Relaxed structures: amorphous SiO2/HfO2 with an oxide layer of 75% Mg and 25% Cs

Each slab has the added oxide between SiO2 below and HfO2 above. Learned potentials melted, quenched and relaxed it. DFT then relaxed only its middle, for up to 12 steps.

A slab (Cs2Hf24Mg6O103Si24), relaxed in r2SCAN:
159
Lattice="10.5 0 0 0 10.5 0 0 0 28" pbc="T T F"
O 7.79 6.24 5.07
O 4.939 6.402 5.122
O 10.41 6.859 5.06
O 6.233 4.165 5.295
O 9.533 4.225 5.4
O 2.525 7.428 5.445
O 0.733 9.463 5.431
O 2.498 0.951 5.61
Si 6.339 5.727 5.625
O 10.414 1.648 5.717
O 7.831 2.153 5.692
Si 9.263 5.832 5.653
Si 0.988 7.881 5.781
O 5.089 1.95 5.854
Si 1.001 0.464 6.058
Si 9.294 2.764 6.126
Si 6.422 2.822 6.163
Si 3.802 6.824 6.237
Si 3.625 1.691 6.522
O 2.949 3.075 7.008
O 6.349 5.993 7.232
O 4.55 7.909 7.202
O 3.467 5.588 7.27
O 9.305 6.053 7.277
O 0.857 7.606 7.383
O 1.061 4.887 7.62
O 0.977 0.293 7.664
O 9.174 3.035 7.75
O 6.599 3.22 7.75
O 7.126 8.416 7.707
O 3.947 0.714 7.755
Si 2.572 4.368 7.883
Si 5.906 7.375 7.937
Si 0.24 6.236 8.013
O 9.079 9.995 8.395
O 6.504 0.295 8.5
Si 7.905 3.385 8.727
Si 7.565 9.588 8.726
Si 0.02 10.441 8.942
Si 5.003 0.713 9.03
O 2.742 4.557 9.496
O 7.983 4.836 9.472
O 5.575 7.231 9.502
O 0.418 6.127 9.623
O 10.131 1.217 9.824
O 5.141 2.081 9.909
O 7.732 2.344 9.957
O 0.675 9.42 10.047
O 0.62 3.444 10.138
O 7.43 8.987 10.247
O 4.516 10.152 10.161
Si 1.326 4.905 10.302
Si 6.428 7.814 10.746
Si 0.485 2.031 10.9
Si 6.41 2.422 10.918
Si 7.625 5.032 11.065
O 1.776 1 11.211
O 6.322 4.024 11.339
O 7.145 6.557 11.403
Si 1.412 9.889 11.434
O 2.746 8.963 11.578
Si 4.245 9.567 11.641
O 1.475 5.192 11.845
O 5.376 8.4 11.84
O 8.752 4.743 12.1
O 6.525 1.516 12.206
O 10.365 2.337 12.332
Cs 4.144 5.694 12.448
Mg 10.453 4.339 12.655
O 0.658 9.797 12.876
O 4.345 10.377 13.053
Mg 6.259 0.274 13.608
Mg 0.517 1.805 14.022
Mg 3.689 1.345 14.261
Cs 7.513 3.61 14.398
O 0.108 3.837 14.525
O 2.325 2.654 14.556
O 2.439 5.339 14.703
O 9.228 8.26 14.651
O 6.633 9.217 14.651
Hf 0.53 9.211 14.794
O 6.794 6.629 14.932
Si 1.61 4.016 15.075
O 2.148 7.993 15.097
Si 7.646 8.044 15.069
Mg 3.942 9.018 15.096
O 2.46 0.078 15.196
O 10.117 0.601 15.232
O 5.49 1.316 15.153
Hf 2.541 6.444 16.39
O 4.391 7.504 16.402
O 1.479 4.27 16.7
O 7.821 7.859 16.73
Hf 6.05 6.311 16.849
O 4.423 5.016 16.874
O 4.317 9.925 16.914
Hf 5.816 0.859 17.044
O 7.761 5.133 17.01
O 0.637 6.85 17.038
O 0.692 9.643 16.974
O 7.743 0.101 17.065
Hf 2.487 0.506 17.172
Hf 9.688 0.763 17.19
Mg 9.286 6.346 17.366
O 3.864 1.937 17.561
O 9.232 2.634 17.686
O 1.025 1.711 17.856
O 6.286 2.584 17.928
Hf 0.73 3.615 18.419
Hf 4.385 3.723 18.382
O 2.673 7.405 18.403
Hf 7.788 3.81 18.464
O 6.07 7.557 18.496
Hf 0.777 8.32 18.514
Hf 4.319 8.583 18.466
Hf 7.778 8.947 18.473
O 9.385 7.674 18.787
O 9.644 4.84 18.918
O 2.561 9.938 18.911
O 5.978 10.108 18.927
O 9.507 10.193 18.945
O 2.543 4.438 18.98
O 6.019 4.874 18.979
O 0.797 3.614 20.589
O 4.295 3.613 20.589
O 7.796 3.613 20.59
O 0.794 8.863 20.59
O 4.296 8.864 20.593
O 7.796 8.864 20.593
O 0.797 0.889 20.785
O 4.299 0.888 20.785
O 7.796 0.887 20.79
O 0.8 6.139 20.782
O 4.296 6.138 20.786
O 7.797 6.137 20.789
Hf 2.547 5.024 21.074
Hf 6.045 5.025 21.074
Hf 9.548 5.025 21.073
Hf 2.547 10.275 21.074
Hf 6.046 10.274 21.079
Hf 9.547 10.274 21.077
Hf 0.798 2.361 22.172
Hf 4.298 2.359 22.173
Hf 7.797 2.36 22.174
Hf 0.798 7.609 22.172
Hf 4.296 7.609 22.175
Hf 7.798 7.609 22.175
O 2.547 3.652 22.546
O 6.043 3.651 22.545
O 9.547 3.651 22.543
O 2.543 8.903 22.544
O 9.547 8.899 22.547
O 2.548 1.212 22.599
O 6.046 1.212 22.604
O 9.547 1.212 22.599
O 2.548 6.462 22.601
O 6.045 6.463 22.599
O 9.55 6.459 22.598
O 6.046 8.902 22.55

A slab (Cs2Hf24Mg6O103Si24), relaxed in r2SCAN:
159
Lattice="10.5 0 0 0 10.5 0 0 0 29" pbc="T T F"
O 8.519 3.264 5.527
O 7.074 5.351 5.456
O 4.987 6.878 5.616
O 9.658 9.838 5.647
O 0.181 1.954 5.795
O 0.359 4.674 5.807
O 10.15 7.222 5.818
O 5.812 2.971 5.894
O 3.707 4.437 5.93
O 2.232 6.563 5.886
O 7.643 7.976 5.896
Si 7.146 3.866 6.124
Si 6.57 6.749 6.106
Si 9.993 3.36 6.218
Si 3.713 6.039 6.278
Si 9.18 8.419 6.323
Si 0.029 0.477 6.447
Si 0.732 6.16 6.387
O 3.584 1.677 6.539
Si 4.358 3.107 6.628
O 1.559 10.446 6.655
Si 2.772 0.63 7.497
O 7.267 3.893 7.749
O 6.54 6.491 7.694
O 9.819 3.483 7.83
O 9.779 0.637 7.891
O 3.912 6.239 7.882
O 9.44 8.628 7.942
O 0.684 6.24 8.017
O 3.672 9.899 8.099
O 4.418 3.445 8.198
O 2.139 1.494 8.725
Si 8.556 4.02 8.704
Si 5.299 6.483 8.706
O 8.817 5.601 9.027
Si 9.726 9.904 8.967
Si 10.355 6.102 9.368
O 5.157 7.942 9.432
Si 4.439 9.438 9.456
O 5.465 0.142 9.717
Si 4.641 3.827 9.738
O 0.645 10.102 9.689
O 5.413 5.278 9.779
Si 1.246 1.091 10.044
O 8.544 10.13 10.036
O 8.401 3.209 10.102
O 0.687 4.963 10.188
O 0.308 2.376 10.299
O 0.051 7.444 10.266
O 5.433 2.686 10.54
O 3.215 4.071 10.457
O 3.541 9.15 10.794
Si 5.447 1.12 11.044
Si 2.038 4.928 11.085
Si 9.523 2.741 11.212
O 2.459 6.538 11.281
O 1.907 0.843 11.469
Si 8.264 0.081 11.594
Si 1.037 7.481 11.6
Mg 4.527 7.422 11.743
O 6.84 0.816 11.763
O 4.226 0.751 11.967
O 9.233 1.345 11.989
Si 2.875 10.153 12.033
O 1.48 8.898 12.091
O 6.199 6.514 12.159
O 9.571 3.98 12.297
O 1.608 4.362 12.541
O 8.375 9.27 12.504
O 0.203 6.534 12.652
Mg 6.856 4.947 13.066
Si 0.159 4.95 13.115
O 5.265 8.71 13.104
Hf 7.197 7.848 13.33
O 3.035 9.88 13.63
O 5.649 3.965 14.129
O 8.104 6.143 14.077
Si 4.25 9.028 14.369
O 0.072 4.852 14.688
O 3.728 7.636 14.962
O 6.953 8.481 15.125
Cs 2.694 3.222 15.159
Cs 0.789 8.69 15.35
O 8.185 3.48 15.581
O 4.711 10.03 15.562
Hf 8.934 5.374 15.899
Hf 6.145 3.867 15.965
Mg 8.235 1.717 16.437
Mg 3.877 6.886 16.741
O 7.148 5.45 16.766
O 8.969 7.357 16.837
O 8.693 10.324 16.838
O 6.191 2.041 16.918
O 4.814 5.005 16.998
Hf 7.391 8.729 16.974
O 2.245 5.917 17.205
O 2.585 1.004 17.252
Hf 4.116 10.235 17.418
O 9.488 2.017 17.914
O 9.629 5.057 17.864
O 3.311 8.574 17.93
O 5.994 7.526 17.974
O 6.036 10.157 18.128
Hf 6.075 5.578 18.554
O 0.232 8.79 18.59
O 3.654 3.384 18.698
Hf 9.511 10.443 18.735
Hf 2.487 5.029 18.841
Hf 9.531 7.093 18.81
Hf 6.121 1.819 18.926
O 7.154 3.616 18.934
Hf 2.35 1.932 18.984
O 8.221 8.794 19.023
O 1.006 3.533 19.123
Hf 9.409 3.516 19.09
Mg 1.954 8.116 19.238
O 4.22 0.9 19.447
O 4.225 5.992 19.527
O 0.722 0.771 19.578
O 7.785 0.925 19.579
O 7.826 6.16 19.563
O 0.87 6.339 19.564
Mg 6.287 8.755 19.579
O 2.501 2.258 21.15
O 6.006 2.255 21.149
O 6.005 7.505 21.146
O 9.506 7.506 21.147
O 9.503 2.258 21.153
O 2.5 7.509 21.151
O 2.504 4.979 21.346
O 6.004 4.978 21.34
O 9.505 4.978 21.348
O 2.503 10.23 21.348
O 6.005 10.227 21.343
O 9.503 10.229 21.343
Hf 0.752 0.845 21.635
Hf 4.254 0.842 21.632
Hf 7.754 0.844 21.633
Hf 0.754 6.094 21.635
Hf 4.254 6.093 21.631
Hf 7.755 6.092 21.629
Hf 2.504 3.506 22.735
Hf 6.004 3.507 22.732
Hf 9.503 3.507 22.739
Hf 2.503 8.757 22.736
Hf 6.004 8.755 22.732
Hf 9.503 8.756 22.733
O 0.753 2.212 23.11
O 4.253 2.21 23.104
O 7.754 2.212 23.109
O 0.751 7.462 23.109
O 4.256 7.459 23.105
O 7.755 7.461 23.102
O 0.754 4.655 23.162
O 4.255 4.652 23.158
O 7.75 4.655 23.159
O 0.751 9.904 23.16
O 4.255 9.901 23.159
O 7.752 9.903 23.16

A slab (Cs2Hf24Mg6O103Si24), relaxed in r2SCAN:
159
Lattice="10.5 0 0 0 10.5 0 0 0 28" pbc="T T F"
O 1.726 0.815 5.082
O 8.563 4.352 5.135
O 8.873 7.211 5.215
O 9.904 9.843 5.203
O 4.494 1.259 5.28
O 7.326 1.817 5.405
O 9.898 2.016 5.44
O 2.766 3.223 5.463
Si 0.227 0.651 5.744
O 5.592 3.574 5.687
O 6.58 5.995 5.744
Si 2.967 1.622 5.774
Si 8.563 2.838 5.821
Si 8.208 5.837 5.791
Si 5.797 2.002 5.948
O 1.761 5.754 5.967
Si 9.53 8.482 6.03
Si 2.728 4.519 6.416
Si 5.654 4.928 6.552
O 0.451 7.987 6.584
O 4.114 5.325 6.678
Si 1.43 6.865 7.119
O 8.553 8.902 7.244
O 0.432 0.506 7.359
O 2.876 1.287 7.368
O 8.455 3.114 7.435
O 8.64 5.703 7.362
O 5.712 1.647 7.519
O 2.737 7.598 7.749
O 2.188 3.916 7.832
O 6.353 4.644 7.998
Si 7.969 4.474 8.209
Si 1.719 0.686 8.343
O 0.811 6.047 8.37
Si 8.082 9.222 8.741
O 6.681 10.021 8.662
O 1.917 9.713 8.94
Si 6.163 1.06 8.982
Si 1.473 4.72 9.025
Si 2.813 8.402 9.169
O 8.01 7.747 9.477
O 0.163 3.963 9.584
O 1.536 1.571 9.68
O 9.048 10.096 9.745
O 7.156 1.957 9.816
O 8.139 4.431 9.814
O 4.226 8.911 9.756
O 4.857 0.875 9.96
O 2.464 4.952 10.254
O 2.177 7.517 10.356
Si 9.564 4.512 10.591
Si 8.434 7.249 10.947
Si 4.432 10.098 10.872
O 4.508 6.376 10.975
O 9.532 6.048 11.078
Si 2.877 6.265 11.142
Si 1.63 0.976 11.188
Mg 7.031 3.053 11.349
Si 9.396 9.978 11.32
O 2.986 0.159 11.509
O 0.384 0.008 11.556
O 9.245 8.414 11.719
O 9.547 3.488 11.827
O 7.058 7.004 11.793
Si 5.68 6.027 12.029
O 6.085 4.519 12.088
O 5.345 9.686 12.118
O 1.498 2.27 12.172
O 8.399 0.106 12.461
O 2.381 6.203 12.629
Si 0.219 2.981 12.897
O 7.287 2.349 13.19
Mg 6.324 8.451 13.264
O 5.238 6.731 13.451
Si 8.398 1.255 13.614
O 9.921 1.823 13.719
O 0.635 4.119 13.89
Cs 4.207 1.447 13.978
Mg 3.352 6.539 14.202
Cs 10.402 7.134 14.159
Mg 7.182 3.121 15.008
O 7.096 8.016 15.04
O 7.992 1.009 15.157
Mg 6.001 6.101 15.18
O 2.702 8.02 15.25
O 7.559 4.926 15.381
O 4.029 5.205 15.466
Mg 0.159 3.834 15.676
O 0.894 5.459 16.589
O 9.203 3.189 16.827
O 3.96 2.787 16.885
O 6.669 2.788 16.904
O 1.409 2.853 16.888
O 3.901 10.216 16.873
Hf 2.895 4.653 16.977
Hf 7.532 8.223 16.957
O 6.552 10.074 16.972
O 1.351 10.219 16.968
O 6.236 6.475 17.119
Hf 2.67 8.552 17.054
Hf 7.921 1.097 17.239
O 9.032 9.611 17.337
Hf 7.934 4.88 17.386
O 8.967 6.743 17.389
Hf 2.745 1.285 17.471
O 3.085 6.588 17.64
Hf 0.279 6.21 18.357
Hf 5.349 2.949 18.476
Hf 0.059 3.016 18.508
Hf 0.082 10.076 18.486
Hf 5.283 10.051 18.533
O 9.426 1.295 18.594
O 4.227 4.65 18.587
Hf 4.928 6.594 18.635
O 1.024 8.179 18.659
O 4.054 8.46 18.719
O 9.459 4.71 18.808
O 4.139 1.263 18.93
O 6.623 8.271 18.932
O 6.72 1.208 18.967
O 1.408 1.254 19.02
O 1.494 4.614 18.98
O 6.728 4.568 18.973
O 0.272 2.952 20.624
O 5.522 2.952 20.63
O 0.27 6.454 20.625
O 5.52 6.455 20.63
O 0.27 9.952 20.625
O 5.519 9.953 20.631
O 2.801 2.953 20.824
O 8.049 2.954 20.827
O 2.799 6.453 20.824
O 8.047 6.456 20.828
O 2.798 9.953 20.825
O 8.047 9.954 20.828
Hf 1.687 1.203 21.108
Hf 6.936 1.204 21.116
Hf 1.688 4.701 21.109
Hf 6.938 4.704 21.114
Hf 1.686 8.203 21.109
Hf 6.934 8.204 21.117
Hf 4.273 2.952 22.214
Hf 9.525 2.953 22.212
Hf 4.27 6.452 22.214
Hf 9.523 6.454 22.212
Hf 4.27 9.953 22.215
Hf 9.523 9.953 22.212
O 0.318 1.204 22.58
O 3.125 1.204 22.637
O 5.567 1.202 22.587
O 8.378 1.204 22.64
O 0.319 4.701 22.58
O 3.126 4.703 22.638
O 5.567 4.702 22.584
O 8.379 4.706 22.64
O 0.318 8.204 22.583
O 3.125 8.203 22.636
O 5.566 8.203 22.59
O 8.378 8.205 22.641

A slab (Cs2Hf24Mg6O103Si24), relaxed in r2SCAN:
159
Lattice="10.5 0 0 0 10.5 0 0 0 28" pbc="T T F"
O 9.453 1.031 5.041
O 0.976 9.902 5.033
O 2.692 1.472 5.053
O 9.105 8.671 5.239
O 3.424 9.337 5.226
O 3.265 4.152 5.275
O 4.354 6.725 5.299
O 8.498 3.562 5.422
Si 9.963 10.041 5.552
Si 2.359 10.477 5.648
O 0.69 3.065 5.671
O 5.934 4.643 5.71
Si 9.647 2.476 5.835
Si 2.338 2.895 5.803
O 8.193 6.123 5.766
Si 4.397 5.188 5.914
Si 4.208 8.184 6.046
Si 7.524 4.675 6.15
O 5.645 8.907 6.324
Si 8.807 7.499 6.372
O 10.143 7.243 7.236
O 9.979 10.101 7.174
O 2.252 0.192 7.28
O 9.347 2.107 7.399
O 2.799 2.696 7.36
O 3.351 7.867 7.399
O 7.481 0.161 7.526
O 3.961 5.355 7.482
O 7.769 8.031 7.479
Si 6.704 9.219 7.509
O 7.533 4.379 7.737
Si 9.003 0.622 7.956
Si 2.952 1.328 8.224
Si 3.072 6.487 8.234
O 1.5 6.109 8.367
O 4.458 0.77 8.488
Si 0.254 7.122 8.666
O 5.931 9.128 8.927
Si 7.396 4.17 9.334
O 0.652 8.531 9.37
O 9.36 0.138 9.513
O 9.524 6.49 9.511
O 2.211 1.762 9.57
Si 4.972 10.216 9.624
O 6.723 2.743 9.685
O 3.606 6.709 9.733
O 6.459 5.357 9.976
O 8.829 4.129 10.093
O 3.845 9.335 10.415
Si 10.28 9.539 10.373
O 4.259 2.85 10.628
O 5.757 0.572 10.749
Si 5.715 2.213 10.852
Si 2.365 2.793 10.883
O 0.659 3.144 10.884
Si 3.888 7.777 10.9
Si 9.256 6.767 11.073
O 9.346 8.377 11.197
Si 9.885 3.971 11.314
Si 6.296 6.088 11.426
O 5.419 7.457 11.392
O 0.605 10.127 11.572
O 2.66 4.268 11.658
O 10.346 5.651 11.732
O 7.86 6.426 11.822
O 2.587 1.633 12.023
O 2.781 7.608 12.066
O 6.114 2.567 12.394
Mg 1.843 5.837 12.359
O 9.064 3.481 12.608
Mg 4.326 3.718 12.586
O 5.756 5.152 12.613
Mg 1.803 9.278 12.8
Mg 7.252 3.992 13.245
Si 2.373 1.592 13.596
Cs 5.381 10.337 13.673
O 1.01 2.385 14.04
Cs 8.946 9.325 13.955
O 2.546 0.085 14.056
O 3.438 2.704 14.249
O 1.114 8.073 14.237
O 2.372 5.436 14.31
Mg 9.636 2.868 14.362
O 7.999 4.303 15.051
Hf 2.43 7.179 15.24
Hf 1.888 3.707 15.345
O 4.271 7.988 15.331
O 9.321 1.331 15.456
O 10.443 4.377 15.605
Si 8.999 4.815 16.206
O 3.19 3.904 16.844
O 9.053 6.397 16.77
O 1.178 2.346 16.867
O 1.367 6.636 16.878
Hf 10.266 0.839 17.013
O 9.128 9.48 17.022
O 6.404 9.69 16.974
O 6.342 6.117 17.063
Hf 5.227 7.96 17.058
O 1.118 9.657 17.09
O 5.87 2.704 17.34
Hf 10.367 7.957 17.489
Hf 4.969 4.567 17.648
O 3.922 6.441 17.611
Mg 5.143 0.667 17.659
O 8.559 4.169 17.687
O 4.008 9.189 18.009
O 8.767 1.145 18.354
O 3.454 1.18 18.365
Hf 2.273 2.785 18.548
Hf 7.702 6.238 18.549
Hf 7.721 9.69 18.522
Hf 7.427 2.647 18.594
Hf 2.296 6.008 18.678
Hf 2.346 9.963 18.652
O 8.975 7.85 18.934
O 6.442 7.907 18.981
O 6.409 0.838 19.137
O 1.012 1.033 19.112
O 1.052 4.481 19.052
O 6.467 4.535 19.145
O 1.276 7.917 19.086
O 3.681 4.379 19.164
O 2.287 2.708 20.744
O 7.538 2.707 20.746
O 2.287 6.201 20.742
O 7.536 6.204 20.747
O 2.285 9.706 20.739
O 7.535 9.705 20.745
O 5.009 2.702 20.934
O 10.259 2.71 20.94
O 5.008 6.199 20.939
O 10.257 6.205 20.938
O 5.007 9.701 20.936
O 10.257 9.706 20.94
Hf 0.873 0.957 21.226
Hf 6.124 0.953 21.226
Hf 0.877 4.458 21.228
Hf 6.127 4.452 21.227
Hf 0.872 7.955 21.223
Hf 6.123 7.951 21.227
Hf 3.541 2.701 22.327
Hf 8.79 2.707 22.331
Hf 3.538 6.199 22.328
Hf 8.789 6.204 22.331
Hf 3.536 9.7 22.325
Hf 8.786 9.704 22.33
O 2.243 0.953 22.699
O 4.685 0.951 22.749
O 7.493 0.955 22.702
O 2.246 4.456 22.703
O 7.495 4.455 22.703
O 2.242 7.956 22.695
O 7.491 7.958 22.702
O 9.934 0.957 22.751
O 4.688 4.448 22.752
O 9.938 4.458 22.756
O 4.683 7.949 22.751
O 9.934 7.954 22.752

A slab (Cs2Hf24Mg6O103Si24), relaxed in r2SCAN:
159
Lattice="10.5 0 0 0 10.5 0 0 0 29" pbc="T T F"
O 9.097 1.572 5.402
O 8.231 4.339 5.49
O 7.171 6.848 5.492
O 8.261 9.441 5.547
O 0.413 10.182 5.791
Si 9.341 0.075 6.053
O 3.192 10.084 6.143
Si 8.939 3.014 6.193
O 5.529 4.785 6.162
Si 7.1 5.345 6.172
Si 7.196 8.347 6.179
O 5.653 8.899 6.197
O 5.599 0.946 6.376
O 2.897 3.779 6.615
O 10.487 3.394 6.704
Si 4.717 10.113 6.763
Si 1.708 10.411 6.774
O 1.726 1.472 7.213
O 7.702 2.66 7.217
Si 4.393 4.19 7.22
Si 1.526 3.075 7.278
Si 6.295 1.896 7.514
O 9.164 0.213 7.67
O 7.541 5.536 7.732
O 7.702 8.119 7.709
O 5.116 2.912 7.916
O 1.435 9.415 8.031
O 4.487 10.1 8.372
O 4.138 5.215 8.453
O 6.744 0.899 8.706
Si 7.386 6.855 8.675
O 1.603 3.578 8.812
Si 8.28 0.438 8.991
O 5.848 6.997 9.174
O 8.99 1.831 9.462
Si 1.645 9.213 9.668
Si 4.839 5.865 9.757
O 1.247 7.671 10.015
Si 4.598 9.999 9.972
O 8.063 7.279 10.09
O 8.384 9.791 10.077
O 3.176 9.266 10.255
Si 1.402 3.572 10.408
O 3.635 6.529 10.585
O 5.891 9.183 10.594
O 0.799 10.274 10.61
O 4.513 0.941 10.713
O 5.679 4.893 10.745
O 1.323 5.146 10.656
Si 7.46 8.681 10.756
Si 8.969 2.6 10.881
O 8.134 4.024 10.934
Si 2.047 6.541 10.867
O 0.078 2.941 11.067
O 2.721 2.914 11.114
Si 3.55 1.692 11.795
Si 6.903 4.623 11.807
O 8.244 1.652 11.885
Si 1.005 0.002 12.251
O 7.777 8.588 12.349
O 2.498 0.616 12.386
O 7.378 6.03 12.459
O 1.911 6.718 12.465
O 0.921 9.015 12.862
O 4.422 2.16 13.052
O 6.391 3.802 13.095
O 9.78 6.972 13.122
Si 8.171 7.21 13.197
O 0.043 0.819 13.276
Si 0.799 7.497 13.332
Mg 8.371 0.852 13.5
Cs 4.976 9.308 13.883
Si 5.626 2.703 14.058
O 6.699 1.527 14.405
O 7.644 7.39 14.699
Cs 2.142 4.243 14.824
O 1.333 7.283 14.824
O 8.767 10.353 15.089
O 2.157 10.314 15.284
Hf 0.261 0.572 15.401
O 4.957 3.275 15.39
O 10.13 2.395 15.889
Hf 2.082 8.528 16.118
Mg 7.283 0.892 16.197
O 3.926 7.644 16.34
Hf 8.397 8.625 16.276
Mg 7.757 5.651 16.414
O 0.044 9.338 16.432
O 9.396 6.763 16.464
O 6.646 9.584 16.519
Mg 4.957 3.163 17.434
O 6.874 7.239 17.429
O 6.297 4.713 17.516
O 8.888 4.472 17.592
O 0.933 1.081 17.694
O 5.993 1.389 17.689
Hf 4.929 6.458 17.674
O 8.738 0.911 17.84
O 0.913 4.425 17.796
O 1.338 7.586 17.757
Hf 10.054 2.735 17.904
O 3.656 4.953 17.91
Mg 5.237 9.967 17.868
Hf 10.274 6.14 18.093
Mg 10.227 10.043 18.275
O 8.935 8.645 18.363
O 3.269 9.918 18.409
O 3.414 2.56 18.771
O 4.183 7.558 19.087
Hf 2.26 1.019 19.183
Hf 7.282 1.264 19.246
Hf 2.319 4.301 19.224
Hf 7.494 4.509 19.236
Hf 7.443 7.831 19.321
Hf 2.362 8.133 19.363
O 8.688 2.801 19.457
O 8.809 6.213 19.48
O 6.447 9.755 19.616
O 0.978 2.719 19.739
O 6.197 2.908 19.805
O 1.291 6.214 19.777
O 6.23 6.164 19.779
O 1.022 9.753 19.781
O 2.22 1 21.41
O 7.471 1.007 21.417
O 2.222 4.503 21.412
O 7.472 4.497 21.417
O 2.221 8.002 21.415
O 7.471 8.002 21.416
O 4.944 1.003 21.606
O 10.193 1.001 21.606
O 4.944 4.501 21.61
O 10.194 4.503 21.608
O 4.945 8.001 21.611
O 10.193 8.002 21.609
Hf 0.808 2.752 21.892
Hf 6.061 2.752 21.902
Hf 0.809 6.253 21.898
Hf 6.058 6.251 21.9
Hf 0.809 9.752 21.896
Hf 6.058 9.753 21.897
Hf 3.472 1 22.996
Hf 8.724 1.001 23
Hf 3.472 4.5 22.998
Hf 8.724 4.501 23.001
Hf 3.473 8 22.999
Hf 8.723 8.001 23
O 4.619 2.749 23.424
O 2.178 2.752 23.365
O 7.429 2.755 23.38
O 9.872 2.75 23.421
O 2.178 6.252 23.373
O 4.62 6.25 23.424
O 7.429 6.253 23.373
O 9.87 6.252 23.424
O 2.178 9.756 23.371
O 4.619 9.751 23.421
O 7.428 9.755 23.371
O 9.87 9.752 23.424

A slab (Cs2Hf24Mg6O103Si24), relaxed in r2SCAN:
159
Lattice="10.5 0 0 0 10.5 0 0 0 29" pbc="T T F"
O 8.393 4.509 5.295
O 8.244 7.063 5.285
O 7.973 9.884 5.37
O 0.347 5.81 5.506
O 7.394 2.097 5.637
O 5.726 4.216 5.77
O 3.001 4.612 5.799
Si 9.213 5.822 5.821
O 9.852 1.128 5.973
Si 8.248 0.815 6.146
Si 7.237 3.66 6.074
Si 8.273 8.459 6.127
O 0.649 3.451 6.217
Si 1.443 4.853 6.31
O 4.195 2.248 6.406
Si 4.308 3.884 6.493
O 9.821 8.393 6.563
Si 0.405 1.994 6.853
O 1.873 1.411 7.104
O 9.158 5.789 7.448
O 1.326 9.439 7.373
Si 3.43 1.327 7.494
O 7.431 8.527 7.542
O 3.8 10.243 7.598
O 7.784 0.582 7.7
O 7.485 3.846 7.687
O 1.698 5.361 7.84
Si 0.031 8.687 7.966
O 4.382 4.26 8.097
O 10.147 2.132 8.249
O 3.086 7.684 8.161
Si 2.68 9.255 8.221
Si 8.338 4.94 8.544
Si 7.905 9.722 8.58
Si 1.965 6.646 8.779
O 0.535 7.417 8.836
O 9.495 9.501 8.91
O 3.798 1.893 8.966
Si 4.57 3.275 9.404
O 9.427 4.246 9.543
O 7.442 5.898 9.517
Si 9.914 2.705 9.719
O 2.603 9.591 9.816
O 5.991 2.79 9.858
O 7.014 9.778 9.89
Mg 6.005 0.946 10.338
O 2.349 6.218 10.252
O 8.701 1.908 10.445
O 5.032 6.419 10.447
O 0.728 2.486 10.632
O 3.773 4.06 10.625
Si 3.686 5.65 10.921
Si 6.573 6.082 10.864
Si 3.089 9.886 11.36
O 4.561 0.08 11.472
O 6.543 4.838 11.848
O 7.155 7.281 11.847
Mg 7.312 9.286 11.77
O 1.904 0.366 11.915
O 7.239 0.696 12.124
Si 1.034 1.738 12.082
Si 8.512 1.699 12.051
O 3.171 8.468 12.188
O 3.405 5.82 12.512
O 9.995 1.293 12.607
O 5.194 2.757 12.776
O 8.003 3.006 12.855
O 1.748 2.777 13.04
Si 6.51 3.68 12.971
Mg 5.4 0.846 13.134
Mg 3.402 3.724 13.208
Si 3.565 7.332 13.323
Cs 10.399 6.022 13.502
O 5.164 7.321 13.613
Si 6.791 7.382 13.585
O 7.239 8.932 13.708
O 6.405 4.286 14.442
O 7.637 6.513 14.567
O 2.584 7.331 14.554
O 5.572 0.124 14.824
O 3.764 4.554 14.928
Si 5.187 4.034 15.508
O 3.117 10.043 15.457
Cs 10.323 2.335 15.667
O 5.096 2.483 15.766
O 0.185 7.756 15.83
Hf 6.905 9.563 15.819
Hf 2.002 8.619 16.243
O 8.694 10.161 16.187
Hf 4.283 0.807 16.404
Mg 3.158 5.549 16.542
Mg 7.341 6.057 16.535
O 5.581 4.958 16.769
O 9.062 4.924 16.859
O 6.421 7.951 16.89
O 0.927 10.381 16.946
O 1.355 5.066 17.196
O 3.349 7.403 17.187
O 2.837 1.834 17.295
Hf 10.385 6.408 17.347
O 5.965 0.228 17.381
Hf 9.773 9.371 17.713
O 8.761 7.556 17.892
O 3.488 4.516 18.235
O 1.042 8.034 18.177
O 8.205 2.257 18.439
Hf 1.797 0.824 18.578
O 7.204 5.324 18.608
Hf 8.713 4.148 18.798
O 3.068 9.831 18.764
Hf 5.315 4.634 18.885
Hf 6.9 8.072 18.928
O 8.103 9.815 18.899
Hf 6.84 0.933 19.071
Hf 3.159 7.844 19.146
Hf 1.764 4.54 19.213
O 10.305 5.452 19.264
O 0.092 10.415 19.276
O 5.565 2.679 19.389
O 4.998 6.659 19.373
O 1.018 2.659 19.525
O 5.813 9.516 19.868
O 2.047 6.431 20.044
O 7.206 7.038 20.595
O 9.527 8.064 20.779
O 8.899 3.921 20.874
O 3.798 4.466 21.063
Hf 10.223 9.996 21.137
O 3.815 1.086 21.223
O 6.429 1.084 21.172
O 9.136 1.188 21.2
O 6.326 4.531 21.181
O 3.865 7.936 21.187
O 1.044 4.559 21.405
Hf 0.374 6.555 21.388
Hf 5.305 2.812 21.558
Hf 5.411 6.346 21.588
O 1.116 0.9 21.73
Hf 10.473 2.757 21.665
O 1.137 8.503 21.936
Hf 5.212 10.025 21.901
Hf 7.987 7.767 22.26
O 6.011 8.294 22.39
Hf 7.898 4.459 22.584
O 9.29 6.192 22.596
Hf 7.765 1.146 22.736
Hf 2.591 4.561 22.708
O 8.726 9.667 22.699
Hf 2.832 7.908 22.845
Hf 2.691 1.282 22.869
O 3.938 2.882 23.099
O 6.659 2.898 23.067
O 6.86 6.133 23.086
O 4.017 6.174 23.107
O 1.562 6.317 23.149
O 9.134 2.815 23.218
O 1.461 2.891 23.27
O 3.393 9.863 23.294
O 6.149 0.203 23.476
